Relaxed structures: Cs2Li2HfSe4

In Cs2Li2HfSe4, a fraction x of the Cs atoms was replaced by Rb. Every composition used one cell of 9 atoms with 2 of these sites, and the atoms and the lattice relaxed.

Cs2Li2HfSe4 (C222), relaxed in vdW-DF2 (VASP):
{"group": "C222", "cell": {"a": 6.463, "b": 14.633, "c": 6.452}, "sites": [["Cs", "4k", 0.25, 0.25, 0.2687], ["Hf", "2b", 0, 0.5, 0], ["Li", "2a", 0, 0, 0], ["Li", "2c", 0, 0.5, 0.5], ["Se", "8l", 0.2335, 0.4035, 0.7677]]}

CsRbLi2HfSe4 (P2), relaxed in PBEsol (our DFT code):
{"group": "P2", "cell": {"a": 6.261, "b": 6.235, "c": 7.495, "beta": 113.16}, "sites": [["Cs", "1b", 0, 0.2684, 0.5], ["Hf", "1c", 0.5, 0.9986, 0], ["Li", "1a", 0, 0.9984, 0], ["Li", "1c", 0.5, 0.4985, 0], ["Rb", "1d", 0.5, 0.7424, 0.5], ["Se", "2e", 0.1711, 0.7647, 0.7988], ["Se", "2e", 0.3616, 0.2322, 0.2019]]}

CsRbLi2HfSe4 (P2), relaxed in vdW-DF2 (VASP):
{"group": "P2", "cell": {"a": 6.427, "b": 6.4, "c": 7.783, "beta": 112.57}, "sites": [["Cs", "1b", 0, 0.271, 0.5], ["Hf", "1c", 0.5, 0.9987, 0], ["Li", "1a", 0, 0.9979, 0], ["Li", "1c", 0.5, 0.4987, 0], ["Rb", "1d", 0.5, 0.7398, 0.5], ["Se", "2e", 0.1742, 0.7651, 0.8025], ["Se", "2e", 0.3589, 0.2319, 0.1982]]}

Rb2Li2HfSe4 (C222), relaxed in PBEsol (our DFT code):
{"group": "C222", "cell": {"a": 6.203, "b": 13.565, "c": 6.18}, "sites": [["Hf", "2b", 0, 0.5, 0], ["Li", "2a", 0, 0, 0], ["Li", "2c", 0, 0.5, 0.5], ["Rb", "4k", 0.25, 0.25, 0.2617], ["Se", "8l", 0.2351, 0.3969, 0.7649]]}

Rb2Li2HfSe4 (C222), relaxed in vdW-DF2 (VASP):
{"group": "C222", "cell": {"a": 6.351, "b": 14.102, "c": 6.33}, "sites": [["Hf", "2b", 0, 0.5, 0], ["Li", "2a", 0, 0, 0], ["Li", "2c", 0, 0.5, 0.5], ["Rb", "4k", 0.25, 0.25, 0.2644], ["Se", "8l", 0.2353, 0.3983, 0.7649]]}
